Relaxed structures from a DFT study of gaseous Ge(OH)(OiPr); name: hydroxo(isopropoxo)germanium

They can include metastable forms and fragments. An ion may have rearranged or come apart. Learned potentials proposed many of the starting structures.

The neutral form of Ge(OH)(OiPr) (3 C, 1 Ge, 8 H and 2 O atoms, singlet), relaxed in ωB97X-D3(BJ):
14
pbc="F F F"
Ge -2.215 -1.208 0.565
O -1.994 -2.972 0.604
H -1.08 -3.226 0.408
C 0.981 0.834 1.037
C -0.083 0.522 -0.009
C 0.426 0.706 -1.434
O -0.514 -0.83 0.157
H 1.337 1.872 0.939
H 1.839 0.155 0.916
H 0.577 0.699 2.052
H -0.943 1.206 0.148
H -0.369 0.48 -2.161
H 1.27 0.023 -1.624
H 0.767 1.74 -1.599

The cation of Ge(OH)(OiPr) (3 C, 1 Ge, 8 H and 2 O atoms, charge +1, doublet), relaxed in ωB97X-D3(BJ):
14
pbc="F F F"
Ge -0.992 -1.075 1.435
O -2.577 -1.535 1.928
H -2.689 -2.093 2.717
C 0.75 1.465 0.215
C 0.026 0.489 -0.691
C 0.888 -0.622 -1.257
O -1.113 -0.093 0.027
H 1.536 1.991 -0.346
H 1.242 0.926 1.047
H 0.06 2.216 0.626
H -0.487 1.029 -1.505
H 0.294 -1.317 -1.868
H 1.38 -1.182 -0.439
H 1.683 -0.2 -1.89

The anion of Ge(OH)(OiPr) (3 C, 1 Ge, 8 H and 2 O atoms, charge -1, doublet), relaxed in ωB97X-D3(BJ):
14
pbc="F F F"
Ge -2.268 -1.155 0.689
O -2 -3.001 0.658
H -1.084 -3.114 0.373
C 0.988 0.818 1.024
C -0.078 0.47 -0.02
C 0.429 0.714 -1.445
O -0.475 -0.862 0.121
H 1.307 1.874 0.953
H 1.872 0.172 0.886
H 0.586 0.636 2.034
H -0.941 1.156 0.145
H -0.365 0.466 -2.168
H 1.294 0.06 -1.65
H 0.736 1.764 -1.6

The neutral form of Ge(OiPr) (3 C, 1 Ge, 7 H and 1 O atoms, doublet), relaxed in ωB97X-D3(BJ):
12
pbc="F F F"
Ge -1.003 -2.794 -0.904
C 1.366 0.086 0.014
C -0.096 -0.311 0.139
C -1.022 0.894 0.181
O -0.446 -1.115 -0.992
H 1.669 0.711 0.859
H 1.523 0.647 -0.911
H 2.004 -0.8 -0.007
H -0.232 -0.903 1.055
H -0.922 1.473 -0.74
H -0.777 1.538 1.03
H -2.063 0.574 0.276

The cation of Ge(OiPr) (3 C, 1 Ge, 7 H and 1 O atoms, charge +1, singlet), relaxed in ωB97X-D3(BJ):
12
pbc="F F F"
Ge -2.761 -0.842 1.287
C 1 -0.818 0.45
C -0.003 0.306 0.334
C -0.21 0.828 -1.07
O -1.309 -0.205 0.821
H 1.982 -0.443 0.153
H 1.074 -1.182 1.476
H 0.736 -1.644 -0.214
H 0.226 1.116 1.029
H 0.727 1.263 -1.422
H -0.976 1.605 -1.097
H -0.486 0.017 -1.748

The anion of Ge(OiPr) (3 C, 1 Ge, 7 H and 1 O atoms, charge -1, triplet), relaxed in ωB97X-D3(BJ):
12
pbc="F F F"
Ge -1.472 -2.62 -0.848
C 1.415 0.158 0.033
C -0.024 -0.355 0.103
C -1.02 0.805 0.162
O -0.273 -1.164 -1.006
H 1.658 0.794 0.894
H 1.553 0.741 -0.884
H 2.109 -0.685 0.009
H -0.132 -0.938 1.036
H -0.926 1.416 -0.742
H -0.85 1.442 1.04
H -2.037 0.407 0.203
